Relaxed structures: Na3Ag3Sb2

In Na3Ag3Sb2, every Na atom was replaced by K or Rb. Each began in the structure of Na3Ag3Sb2, and the atoms and the lattice relaxed within its symmetry.

Na3Ag3Sb2 (R-3m), relaxed in MS2 (VASP):
{"group": "R-3m", "cell": {"a": 5.669, "c": 21.604}, "sites": [["Ag", "9d", 0, 0.5, 0.5], ["Na", "3a", 0, 0, 0], ["Na", "6c", 0, 0, 0.4156], ["Sb", "6c", 0, 0, 0.267]]}

K3Ag3Sb2 (R-3m), relaxed in MS2 (VASP):
{"group": "R-3m", "cell": {"a": 6.134, "c": 22.619}, "sites": [["Ag", "9d", 0, 0.5, 0.5], ["K", "3a", 0, 0, 0], ["K", "6c", 0, 0, 0.4129], ["Sb", "6c", 0, 0, 0.2565]]}

Rb3Ag3Sb2 (R-3m), relaxed in PBEsol (VASP):
{"group": "R-3m", "cell": {"a": 6.302, "c": 22.693}, "sites": [["Ag", "9d", 0, 0.5, 0.5], ["Rb", "3a", 0, 0, 0], ["Rb", "6c", 0, 0, 0.4138], ["Sb", "6c", 0, 0, 0.254]]}
